Relaxed structures from a DFT study of interstitial Cu at the Ga core of the 30° Shockley partial in GaAs (F-43m)

They can include metastable forms and reference structures, such as a clean host or a free molecule. Learned potentials proposed many of the starting structures, and made any amorphous part.

The defect in the dipole's cell (As288CuGa288, net moment 1 μB), relaxed in r2SCAN:
577
Lattice="21.4436 -19.6645 0.9696 20.3312 19.6645 -0.8532 0 0 16.0337" pbc="T T T"
As 12.495 9.401 -0.362
Ga 28.725 10.228 -0.283
As 17.195 6.129 -0.187
As 24.151 6.125 -0.153
Ga 19.514 6.94 -0.153
Ga 26.456 6.941 -0.204
As 19.49 9.394 -0.163
As 26.428 9.39 -0.206
Ga 14.831 10.204 -0.234
Ga 21.806 10.208 -0.156
As 14.861 12.668 -0.205
Ga 24.214 3.675 -0.102
As 21.808 12.662 -0.119
Ga 17.193 13.484 -0.129
Ga 24.12 13.48 -0.145
As 24.14 15.933 -0.069
Ga 15.212 0.407 0.04
As 17.252 15.942 -0.041
Ga 19.584 16.779 -0.014
As 12.966 -0.462 0.111
Ga 26.839 -2.855 0.219
As 31.602 -3.603 0.348
Ga 12.989 -2.922 0.277
Ga 10.735 -6.305 0.469
Ga 31.641 -6.135 0.511
As 10.758 -3.898 0.474
As 8.396 -7.006 0.601
Ga 6.107 -2.901 0.731
Ga 34.137 -2.852 0.857
As 6.142 -0.429 0.891
Ga 3.904 0.44 0.979
As 41.202 -0.422 1.11
Cu 32.146 -1.343 1.162
Ga 38.924 0.423 1.167
As 4.221 2.884 1.211
As 34.295 -0.346 1.287
Ga 6.588 3.678 1.282
As 6.638 6.139 1.375
Ga 34.5 3.752 1.503
As 34.532 6.19 1.538
Ga 8.983 6.923 1.554
Ga 11.329 10.234 1.618
As 11.428 2.805 1.676
As 32.189 3.027 1.665
As 13.69 6.126 1.718
Ga 29.907 7.002 1.673
As 29.894 9.437 1.697
As 9.585 -0.626 1.774
Ga 13.744 3.667 1.792
Ga 27.671 3.684 1.848
As 27.622 6.137 1.792
Ga 16.017 6.94 1.803
As 16.003 9.398 1.784
As 22.963 9.391 1.844
Ga 18.328 10.21 1.839
Ga 25.273 10.207 1.807
As 25.268 12.656 1.84
As 29.998 -0.422 1.942
As 18.436 2.856 1.904
As 25.378 2.859 1.909
Ga 20.744 3.673 1.915
As 20.681 6.125 1.86
Ga 22.991 6.94 1.852
As 18.343 12.668 1.877
Ga 20.664 13.487 1.896
As 23.22 -0.419 2.047
Ga 11.775 0.387 2.047
Ga 25.515 0.41 2.006
As 20.711 15.943 1.981
Ga 23.028 16.776 1.963
As 16.298 -0.419 2.09
Ga 18.586 0.407 2.055
As 18.727 -16.782 2.212
Ga 21.045 -15.955 2.181
As 21.041 -3.686 2.188
Ga 16.413 -2.872 2.207
Ga 23.349 -2.87 2.19
As 21.107 -13.501 2.254
Ga 16.505 -12.665 2.313
Ga 23.428 -12.686 2.266
As 16.505 -10.218 2.336
As 23.448 -10.229 2.291
Ga 18.814 -9.404 2.291
Ga 25.772 -9.422 2.337
As 18.791 -6.953 2.273
As 25.759 -6.965 2.307
Ga 14.163 -6.162 2.344
Ga 21.101 -6.138 2.257
As 14.125 -3.711 2.292
As 28.003 -3.7 2.279
Ga 30.315 -2.904 2.343
Ga 28.083 -6.156 2.382
Ga 9.566 -3.014 2.41
As 30.448 -10.262 2.483
Ga 11.883 -9.447 2.462
As 11.873 -7.012 2.486
Ga 32.158 0.75 2.485
As 32.803 -6.946 2.556
Ga 7.241 -6.196 2.622
As 7.256 -3.754 2.68
Ga 35.15 -6.174 2.765
Ga 7.5 0.401 2.781
As 35.214 -3.714 2.875
Ga 37.565 -2.888 2.949
As 2.816 -0.424 2.979
Ga 0.541 0.422 3.039
As 37.78 -0.431 3.157
Ga 35.52 0.411 3.338
As 7.803 2.821 3.272
As 35.619 2.885 3.476
Ga 10.18 3.586 3.609
As 10.165 6.072 3.588
Ga 33.384 6.998 3.564
Ga 31.084 3.868 3.695
As 31.052 6.276 3.684
Ga 12.494 6.924 3.697
As 12.497 9.401 3.651
Ga 28.738 10.232 3.722
As 14.934 2.852 3.838
As 28.847 2.869 3.84
As 17.193 6.126 3.823
Ga 26.462 6.954 3.801
As 19.492 9.395 3.844
As 26.434 9.402 3.8
Ga 14.831 10.21 3.778
As 14.855 12.674 3.815
As 21.915 2.855 3.931
Ga 17.253 3.671 3.888
Ga 24.214 3.676 3.907
As 24.158 6.128 3.854
Ga 19.512 6.94 3.856
Ga 21.809 10.213 3.852
As 21.82 12.668 3.888
Ga 17.187 13.486 3.885
Ga 24.135 13.491 3.862
As 24.183 15.947 3.933
As 26.638 -0.421 4.049
Ga 22.054 0.404 4.04
Ga 28.921 0.398 4.032
As 17.244 15.943 3.983
Ga 19.575 16.776 4.003
As 12.79 -0.44 4.133
As 19.763 -0.416 4.061
Ga 15.089 0.405 4.06
As 22.185 -16.782 4.177
Ga 17.591 -15.952 4.239
Ga 24.518 -15.955 4.192
As 17.575 -3.689 4.215
As 24.523 -3.692 4.22
Ga 19.873 -2.868 4.182
As 17.643 -13.497 4.303
As 24.585 -13.499 4.272
Ga 19.956 -12.68 4.268
Ga 26.921 -12.694 4.34
As 19.968 -10.224 4.294
Ga 22.284 -9.411 4.292
As 15.328 -6.96 4.34
As 22.265 -6.956 4.271
Ga 17.63 -6.139 4.278
Ga 24.584 -6.147 4.297
Ga 12.946 -2.891 4.282
Ga 26.835 -2.866 4.262
As 13.051 -10.234 4.442
As 26.95 -10.23 4.354
Ga 15.351 -9.406 4.351
As 29.293 -6.943 4.412
As 31.649 -3.602 4.405
Ga 29.284 -9.42 4.463
Ga 10.688 -6.155 4.476
Ga 31.622 -6.087 4.516
As 10.655 -3.695 4.479
As 8.392 -6.989 4.609
Ga 6.171 -2.895 4.733
As 6.382 -0.432 4.832
Ga 34.03 -2.854 4.861
Ga 4.074 0.413 4.939
Ga 32.248 0.668 4.953
As 41.157 -0.424 5.139
Ga 38.875 0.418 5.211
As 4.25 2.87 5.208
As 34.361 -0.438 5.308
Ga 6.607 3.662 5.277
As 6.65 6.129 5.371
Ga 34.515 3.774 5.503
As 34.537 6.207 5.551
Ga 8.991 6.918 5.56
Ga 11.328 10.244 5.627
As 11.4 2.798 5.692
As 32.227 3.004 5.652
As 13.684 6.117 5.73
Ga 29.901 7.018 5.715
As 29.89 9.451 5.719
Ga 13.726 3.653 5.807
Ga 27.665 3.691 5.83
As 27.617 6.144 5.799
Ga 16.012 6.935 5.812
As 16.003 9.394 5.792
Ga 18.328 10.208 5.846
Ga 25.272 10.206 5.816
As 18.435 2.857 5.912
As 25.373 2.859 5.916
Ga 20.743 3.672 5.924
As 20.681 6.124 5.867
Ga 22.992 6.939 5.858
As 22.963 9.39 5.852
As 18.349 12.665 5.883
As 25.265 12.653 5.853
Ga 20.67 13.488 5.901
As 30.243 -0.361 5.976
Ga 18.583 0.407 6.04
Ga 25.481 0.407 6.041
As 20.727 15.943 5.982
Ga 23.047 16.783 5.96
As 16.294 -0.418 6.061
As 23.194 -0.422 6.069
Ga 11.599 0.372 6.128
As 18.721 -16.784 6.227
Ga 21.041 -15.955 6.194
As 21.035 -3.686 6.202
Ga 16.4 -2.869 6.204
Ga 23.342 -2.872 6.203
As 21.106 -13.499 6.265
Ga 16.509 -12.658 6.323
Ga 23.427 -12.679 6.276
As 16.506 -10.211 6.349
As 23.452 -10.223 6.3
Ga 18.814 -9.401 6.303
Ga 25.778 -9.412 6.346
As 18.787 -6.95 6.287
As 25.773 -6.951 6.315
Ga 14.157 -6.15 6.343
Ga 21.097 -6.138 6.269
As 14.109 -3.701 6.284
As 28.069 -3.664 6.289
Ga 30.394 -2.803 6.329
Ga 11.878 -9.431 6.448
As 11.863 -6.993 6.446
Ga 28.099 -6.128 6.387
As 30.451 -10.266 6.491
As 32.791 -6.942 6.553
Ga 7.236 -6.194 6.64
Ga 9.535 -2.967 6.567
As 7.24 -3.759 6.719
Ga 35.131 -6.155 6.78
As 35.175 -3.693 6.88
As 2.878 -0.417 6.928
Ga 7.409 0.406 6.937
Ga 37.53 -2.878 6.961
As 9.578 -0.602 7.04
Ga 0.592 0.42 7.004
As 37.707 -0.418 7.205
As 7.769 2.837 7.299
Ga 35.42 0.452 7.357
As 35.604 2.907 7.489
Ga 10.156 3.582 7.625
As 10.159 6.07 7.601
Ga 33.372 7.006 7.574
Ga 31.077 3.747 7.69
As 31.069 6.193 7.683
Ga 12.488 6.925 7.705
As 12.496 9.402 7.657
Ga 28.724 10.241 7.734
As 14.94 2.846 7.846
As 28.809 2.892 7.841
As 17.195 6.129 7.831
Ga 26.455 6.945 7.812
As 26.429 9.394 7.81
Ga 14.83 10.21 7.783
As 14.857 12.673 7.813
Ga 28.982 0.451 7.929
As 21.911 2.853 7.941
Ga 17.25 3.675 7.894
Ga 24.213 3.675 7.916
As 24.151 6.126 7.864
Ga 19.513 6.94 7.864
As 19.492 9.395 7.853
Ga 21.808 10.211 7.861
As 21.814 12.665 7.898
Ga 17.19 13.486 7.887
Ga 24.126 13.489 7.871
As 24.161 15.941 7.947
As 26.691 -0.41 8.029
As 17.253 15.942 7.973
Ga 19.588 16.778 8.001
As 12.9 -0.435 8.114
As 19.724 -0.415 8.075
Ga 15.159 0.397 8.064
Ga 22.022 0.402 8.056
As 22.198 -16.784 8.177
Ga 24.532 -15.96 8.19
As 17.554 -3.683 8.223
As 24.535 -3.685 8.222
Ga 19.856 -2.866 8.19
Ga 17.586 -15.953 8.252
As 17.642 -13.497 8.313
As 24.592 -13.503 8.273
Ga 19.955 -12.68 8.278
Ga 26.929 -12.703 8.339
As 19.971 -10.225 8.301
Ga 22.287 -9.409 8.301
As 15.311 -6.953 8.349
As 22.271 -6.954 8.278
Ga 17.616 -6.135 8.287
Ga 24.589 -6.141 8.302
Ga 12.951 -2.889 8.292
Ga 26.851 -2.858 8.251
As 13.03 -10.214 8.449
As 26.953 -10.235 8.359
Ga 15.338 -9.403 8.361
As 29.293 -6.941 8.418
As 31.643 -3.591 8.413
Ga 29.284 -9.418 8.467
Ga 10.727 -6.253 8.491
Ga 31.62 -6.075 8.515
As 10.718 -3.847 8.495
As 8.396 -6.993 8.62
Ga 6.129 -2.872 8.751
Ga 33.999 -2.809 8.878
As 6.213 -0.408 8.919
Ga 3.96 0.424 8.985
As 41.222 -0.424 9.12
Ga 38.938 0.415 9.18
As 4.229 2.877 9.226
As 34.159 -0.367 9.301
Ga 6.592 3.672 9.294
As 6.642 6.136 9.389
Ga 34.49 3.755 9.528
As 34.529 6.194 9.555
Ga 8.986 6.92 9.569
Ga 11.327 10.247 9.633
As 11.416 2.794 9.698
As 32.191 3.001 9.694
As 13.687 6.122 9.736
Ga 29.905 7.009 9.693
As 29.891 9.444 9.714
Ga 13.727 3.66 9.808
As 27.62 6.141 9.808
Ga 16.013 6.938 9.819
As 16.002 9.397 9.799
Ga 25.271 10.207 9.823
As 9.514 -0.61 9.947
As 18.429 2.855 9.921
As 25.378 2.859 9.924
Ga 20.738 3.67 9.932
Ga 27.671 3.688 9.866
As 20.678 6.123 9.876
Ga 22.989 6.939 9.869
As 22.962 9.39 9.861
Ga 18.327 10.21 9.854
As 18.344 12.668 9.891
As 25.266 12.655 9.858
Ga 20.666 13.488 9.911
As 30.04 -0.406 9.971
Ga 25.509 0.408 10.02
As 20.718 15.944 9.995
Ga 23.037 16.779 9.976
As 16.267 -0.416 10.114
As 23.214 -0.42 10.059
Ga 11.698 0.365 10.093
Ga 18.563 0.405 10.074
As 18.734 -16.787 10.228
Ga 21.049 -15.957 10.196
As 21.036 -3.686 10.201
Ga 16.394 -2.867 10.226
Ga 23.344 -2.87 10.201
As 21.11 -13.502 10.27
Ga 16.502 -12.664 10.33
Ga 23.432 -12.686 10.28
As 23.451 -10.229 10.307
Ga 18.813 -9.403 10.307
As 18.789 -6.952 10.287
As 25.765 -6.96 10.322
Ga 21.099 -6.138 10.272
As 14.101 -3.694 10.306
As 28.045 -3.681 10.295
Ga 30.361 -2.821 10.328
As 16.504 -10.216 10.35
Ga 25.776 -9.419 10.35
Ga 14.151 -6.145 10.363
Ga 28.088 -6.138 10.391
Ga 32.166 0.66 10.385
As 30.45 -10.264 10.499
Ga 11.876 -9.427 10.482
As 11.859 -6.989 10.507
Ga 9.548 -2.96 10.477
As 32.794 -6.938 10.554
Ga 7.236 -6.19 10.641
As 7.252 -3.754 10.707
Ga 35.135 -6.155 10.774
As 35.191 -3.695 10.859
Ga 7.529 0.395 10.908
Ga 37.55 -2.889 10.955
As 2.844 -0.421 10.989
Ga 0.564 0.42 11.048
As 37.79 -0.436 11.165
Ga 35.511 0.371 11.258
As 7.783 2.835 11.305
As 35.619 2.858 11.478
Ga 10.158 3.58 11.62
As 10.163 6.069 11.609
Ga 33.379 6.998 11.577
Ga 31.081 3.856 11.705
As 31.05 6.268 11.698
Ga 12.49 6.923 11.713
As 12.496 9.402 11.664
Ga 28.737 10.23 11.74
As 17.189 6.122 11.839
Ga 26.46 6.955 11.817
As 26.432 9.402 11.817
Ga 14.829 10.212 11.791
As 14.853 12.677 11.818
As 14.924 2.846 11.854
As 21.913 2.854 11.946
As 28.838 2.869 11.855
Ga 17.245 3.666 11.906
Ga 24.212 3.675 11.921
As 24.157 6.127 11.87
Ga 19.509 6.937 11.873
As 19.49 9.392 11.861
Ga 21.807 10.21 11.869
As 21.817 12.666 11.905
Ga 17.186 13.485 11.898
Ga 24.131 13.489 11.879
Ga 28.902 0.392 11.986
As 17.244 15.941 11.987
As 24.176 15.945 11.956
Ga 19.574 16.776 12.012
As 19.761 -0.418 12.07
As 26.622 -0.419 12.065
Ga 15.062 0.398 12.1
Ga 22.052 0.404 12.051
As 22.19 -16.783 12.192
Ga 17.583 -15.96 12.248
Ga 24.522 -15.956 12.203
As 17.572 -3.69 12.225
As 24.518 -3.694 12.228
Ga 19.871 -2.869 12.195
As 12.75 -0.438 12.195
As 17.643 -13.503 12.315
As 24.588 -13.5 12.287
Ga 19.955 -12.683 12.281
As 19.967 -10.227 12.307
Ga 22.284 -9.413 12.306
As 15.327 -6.96 12.35
As 22.265 -6.958 12.285
Ga 17.629 -6.14 12.292
Ga 24.583 -6.148 12.309
Ga 12.937 -2.885 12.313
Ga 26.827 -2.864 12.253
Ga 26.922 -12.692 12.35
As 26.951 -10.227 12.369
Ga 15.35 -9.406 12.365
As 29.295 -6.938 12.421
As 31.649 -3.585 12.406
As 13.05 -10.235 12.452
Ga 29.285 -9.415 12.474
Ga 10.683 -6.151 12.514
Ga 31.62 -6.07 12.511
As 10.646 -3.691 12.53
As 8.389 -6.993 12.627
Ga 6.163 -2.901 12.752
Ga 34.026 -2.844 12.856
As 6.347 -0.437 12.9
Ga 32.247 0.66 12.868
Ga 4.051 0.417 12.985
As 41.166 -0.424 13.144
Ga 38.885 0.418 13.209
As 4.242 2.875 13.23
As 34.365 -0.432 13.279
Ga 6.595 3.681 13.292
As 6.644 6.142 13.393
Ga 34.512 3.761 13.497
As 34.537 6.196 13.558
Ga 8.988 6.923 13.574
Ga 11.328 10.244 13.64
As 11.38 2.779 13.721
As 32.228 2.979 13.651
As 13.676 6.107 13.747
Ga 29.902 7.011 13.728
As 29.892 9.444 13.734
Ga 13.717 3.639 13.823
Ga 27.66 3.693 13.836
As 27.615 6.145 13.815
Ga 16.007 6.928 13.827
As 15.998 9.39 13.806
Ga 25.27 10.201 13.833
As 18.438 2.855 13.927
As 25.37 2.859 13.931
Ga 20.745 3.671 13.94
As 20.681 6.123 13.883
Ga 22.991 6.937 13.874
As 22.961 9.388 13.869
Ga 18.325 10.204 13.862
As 25.26 12.648 13.871
As 18.344 12.662 13.898
Ga 20.665 13.486 13.917
As 30.235 -0.348 13.956
As 20.715 15.942 13.997
Ga 23.032 16.78 13.977
As 16.314 -0.425 14.072
As 23.189 -0.423 14.083
Ga 18.598 0.406 14.054
Ga 25.472 0.407 14.051
As 18.722 -16.784 14.237
Ga 21.04 -15.954 14.206
As 21.035 -3.689 14.214
Ga 16.412 -2.876 14.222
Ga 23.341 -2.873 14.213
As 21.106 -13.499 14.279
Ga 16.508 -12.663 14.333
Ga 23.427 -12.679 14.29
As 23.451 -10.223 14.315
Ga 18.815 -9.404 14.317
As 18.789 -6.954 14.299
As 25.773 -6.952 14.33
Ga 21.098 -6.141 14.282
As 14.124 -3.714 14.294
As 28.043 -3.666 14.288
Ga 30.349 -2.784 14.293
Ga 11.619 0.369 14.253
As 16.506 -10.216 14.36
Ga 25.777 -9.412 14.36
Ga 14.165 -6.163 14.36
Ga 28.098 -6.127 14.393
As 30.451 -10.261 14.506
Ga 11.882 -9.449 14.463
As 11.874 -7.015 14.46
As 32.796 -6.935 14.554
Ga 9.529 -3.012 14.636
Ga 7.233 -6.211 14.655
As 7.227 -3.774 14.741
Ga 35.14 -6.167 14.791
As 35.195 -3.703 14.86
Ga 37.549 -2.878 14.971
As 2.844 -0.418 14.957
Ga 0.566 0.423 15.026
Ga 7.339 0.425 14.991
As 37.727 -0.419 15.209
As 9.513 -0.619 15.263
Ga 35.448 0.455 15.287
As 7.756 2.848 15.316
As 35.606 2.907 15.491
Ga 10.149 3.592 15.644
As 10.154 6.076 15.619
Ga 33.377 6.991 15.584
Ga 31.074 3.738 15.675
As 31.071 6.185 15.696
Ga 12.488 6.923 15.721
Ga 28.974 0.458 15.896
As 14.948 2.847 15.86
As 28.805 2.896 15.851
Ga 17.259 3.677 15.91
As 26.687 -0.407 16.042
As 21.913 2.852 15.958
As 19.737 -0.418 16.09
Ga 22.031 0.401 16.073
As 22.19 -16.782 16.196
Ga 24.523 -15.955 16.207
As 17.567 -3.69 16.238
As 24.528 -3.687 16.238
Ga 19.867 -2.869 16.206
Ga 17.588 -15.951 16.261
As 17.642 -13.497 16.326
As 24.588 -13.498 16.291
Ga 19.955 -12.68 16.292
As 19.97 -10.225 16.317
Ga 22.286 -9.41 16.316
As 22.27 -6.955 16.294
Ga 17.624 -6.142 16.303
Ga 24.588 -6.143 16.317
Ga 26.924 -12.696 16.359
As 26.951 -10.229 16.378
Ga 15.343 -9.413 16.375
As 15.32 -6.965 16.363
As 29.292 -6.934 16.434
As 13.036 -10.231 16.464
Ga 29.286 -9.417 16.483
